Relaxed surfaces of Ru2SSe3 (R-3)

Miller indices refer to the conventional cell with roughly a = 8.3 Å, c = 10.1 Å. A slab's termination, or an adsorbate's site, needn't be the most stable one. Unless it was free, the lattice is the bulk crystal's, which may come from another functional.

A (10-11) slab (8 Ru, 4 S and 12 Se atoms), relaxed in r2SCAN+rVV10 with the first 12 atoms held:
24
Lattice="5.8769 0 0 0.0733 5.8764 0 0 0 24.654" pbc="T T F"
Se 2.232 5.115 10.141
Se 5.144 3.581 10.157
Ru 2.902 2.866 10.855
Ru 5.877 5.804 10.855
Se 3.572 0.616 11.568
Se 0.659 2.151 11.552
S 3.553 3.509 13.122
Se 0.661 5.063 13.086
Ru 5.804 2.83 13.793
Ru 2.902 5.768 13.793
Se 5.069 0.596 14.499
S 2.178 2.151 14.464
Se 0.726 5.122 7.174
S 3.631 3.607 7.395
Ru 5.777 2.951 8.011
Ru 2.898 5.782 8.009
S 2.212 2.23 8.544
Se 5.098 0.666 8.573
Se 2.109 5.043 16.039
Se 5.029 3.511 16.057
Ru 2.735 2.731 16.532
Ru 5.734 5.779 16.654
Se 0.598 2.084 17.428
Se 3.494 0.559 17.454

A (02-21) slab (16 Ru, 8 S and 24 Se atoms), relaxed in r2SCAN+rVV10:
48
Lattice="8.2592 0 0 4.1296 7.272 0 0 0 27.1632" pbc="T T F"
S 4.224 1.182 7.45
Se 8.678 2.611 7.434
Se 5.869 6.16 7.357
Se 10.359 6.005 7.948
Ru 2.202 1.2 8.463
Ru 8.162 4.81 8.501
Ru 6.232 1.153 8.568
Ru 4.141 4.913 8.687
Se 6.161 3.57 9.027
S 8.291 1.009 9.845
Se 3.039 3.058 9.778
Se 7.301 6.656 9.827
Se 5.169 0.536 10.617
Se 9.274 4.164 10.563
S 4.134 6.073 10.611
Se 6.193 3.57 11.453
Ru 8.258 2.34 11.894
Ru 4.121 2.357 11.882
Ru 6.212 5.985 11.91
Ru 10.322 5.987 11.888
Se 2.073 1.121 12.36
Se 7.204 0.537 13.184
Se 3.124 4.177 13.157
S 8.26 5.875 13.198
Se 5.185 1.69 13.979
S 8.258 3.624 13.965
Se 5.136 5.322 14.007
Se 2.057 1.105 14.803
Ru 2.048 3.514 15.253
Ru 6.197 3.512 15.275
Ru 4.138 7.142 15.281
Ru 8.26 7.158 15.269
Se 10.325 5.928 15.71
Se 7.22 1.691 16.546
S 4.125 3.425 16.552
Se 7.244 5.335 16.601
S 4.097 1.218 17.318
Se 9.218 2.843 17.336
Se 5.22 6.44 17.386
Se 10.358 5.929 18.136
Ru 4.119 4.586 18.476
Ru 6.157 1.073 18.595
Ru 1.927 1.026 18.7
Ru 8.357 4.689 18.662
Se 6.159 3.494 19.215
S 8.165 1.044 19.713
Se 7.841 6.887 19.73
Se 2.39 3.339 19.806

A (11-20) slab (12 Ru, 6 S and 18 Se atoms), relaxed in r2SCAN+rVV10 with the first 14 atoms held:
36
Lattice="5.8769 0 0 -0.1465 8.3615 0 0 0 26.8841" pbc="T T F"
Se 0.661 2.095 11.34
Se 3.645 0.011 11.415
Ru 0 0 12.406
S 3.553 3.226 12.406
Ru -0.073 4.181 12.406
S 2.178 5.135 12.406
Se 2.085 8.35 13.398
Se 5.069 6.266 13.473
Se 5.144 1.091 14.465
Ru 2.902 2.09 14.471
Se 0.659 3.089 14.478
Ru 2.829 6.271 14.471
Se 3.572 4.192 15.545
Se 0.588 6.276 15.469
Se 0.234 6.267 7.219
S 2.224 0.84 8.409
Ru -0.007 4.266 8.359
S 3.41 7.492 8.389
Ru -0.105 8.272 8.388
Se 2.282 4.181 9.065
Se 5.122 2.091 9.287
Ru 2.879 2.096 10.341
Se 5.091 5.235 10.345
Ru 2.848 6.251 10.341
Se 0.602 7.243 10.376
S 2.258 0.985 16.448
Ru 0.034 0.012 16.534
S 3.53 7.388 16.473
Ru 5.777 4.191 16.569
Se 2.12 4.192 17.546
Se 5.252 2.072 17.776
Ru 2.912 1.962 18.32
Ru 2.913 6.426 18.383
Se 5.019 5.284 18.633
Se 0.521 7.292 18.678
Se 3.241 0.059 19.575

A (01-12) slab (12 Ru, 6 S and 18 Se atoms), relaxed in r2SCAN+rVV10 with the first 14 atoms held:
36
Lattice="5.8769 0 0 0 8.2592 0 0 0 27.0989" pbc="T T F"
Se 0.733 2.058 11.391
S 3.626 4.13 11.527
Ru 0 0 12.482
Se 3.645 0.992 12.493
Ru 0 4.13 12.482
Se 2.232 7.268 12.471
S 2.251 4.13 13.437
Se 5.144 6.201 13.573
Se 0.661 1.067 14.577
Ru 2.902 2.065 14.572
Se 5.143 3.063 14.568
Ru 2.902 6.194 14.572
Se 0.659 6.188 15.572
S 3.553 0 15.708
Se 0.529 6.359 7.287
Se 2.22 3.158 8.235
Se 3.592 5.157 8.23
Ru 0.048 4.293 8.359
Ru 0.409 0.013 8.563
Se 5.147 2.136 9.33
S 2.505 8.204 9.295
Ru 2.94 2.083 10.379
Se 0.771 5.184 10.405
Ru 3.022 6.154 10.417
Se 5.284 7.206 10.416
Se 2.171 3.131 16.594
Se 3.609 5.128 16.635
Ru 5.827 4.135 16.681
Ru 5.764 8.257 16.672
S 2.124 8.242 17.621
Se 5.19 2.079 17.95
Ru 2.854 2.12 18.571
Ru 2.854 6.089 18.626
Se 0.477 5.203 18.85
Se 5.015 7.224 18.788
S 2.987 4.067 19.573
